Crystal record: KScPo2 (P63/mmc)

KScPo2 was modelled from KLuPo2 (P63/mmc; itself a constructed crystal) by replacing Lu by Sc.

How was it computed?
The geometry is from r2SCAN (our DFT code, 600 eV cutoff) under symmetry constraints. Single-point runs followed with the hybrid HSE06 (our DFT code) and MS2 (VASP). Values from PBEsol (our DFT code) follow a separate relaxation.

Computing times, on virtual CPUs of a shared AMD EPYC server
Method | k-points | One run
r2SCAN (our DFT code) | 6×6×2 | 43 s on 1 CPU
PBEsol (our DFT code) | 6×6×2 | 29 s on 1 CPU
MS2 (VASP) | 6×6×2 | not given
HSE06 (our DFT code) | 4×4×1 | 57 s on 2 CPUs
r2SCANh (VASP) | 4×4×1 | not given
One run is the wall time to compute the 8-atom cell from scratch, at fixed geometry with those k-points, plus any analysis of its bands, orbitals and charges, which differs between methods.

Spin-orbit coupling splits the 6p bands of Po by 2 eV or more, so the gaps, masses and densities of states of a method without it are rough.

Where are the atoms?
The crystal is hexagonal (P63/mmc). Its primitive cell in extended XYZ format, in Å:
8
Lattice="4.4107 0 0 -2.2054 3.8198 0 0 0 16.756" pbc="T T T"
K 0 2.547 4.189
K 2.205 1.273 12.567
Sc 0 0 0
Sc 0 0 8.378
Po 0 2.547 10.054
Po 2.205 1.273 6.702
Po 2.205 1.273 1.676
Po 0 2.547 15.08

K has 6 Po at 3.58 Å; Sc has 6 Po at 3.05 Å.

What is known of its stability?
At 0 K, r2SCAN finds no imaginary vibration at the zone centre.

What does the calculation predict?
Property | Method and value
Band gap (eV) | r2SCAN gives 0.96, HSE06 gives 1.37, PBEsol gives 0.50, MS2 gives 0.83
Formation energy (eV/atom) | r2SCAN gives −1.219, PBEsol gives −0.980
Volume per atom (Å³) | r2SCAN gives 35.29, PBEsol gives 33.93
Mean static permittivity | r2SCAN gives 16.3
Bulk modulus (GPa) | PBEsol gives 29
Harmonic-mean electron mass (m_e) | r2SCAN gives 0.693, PBEsol gives 0.598

In r2SCAN the gap is indirect; the valence edge is mainly Po p; the conduction edge is mainly Sc d.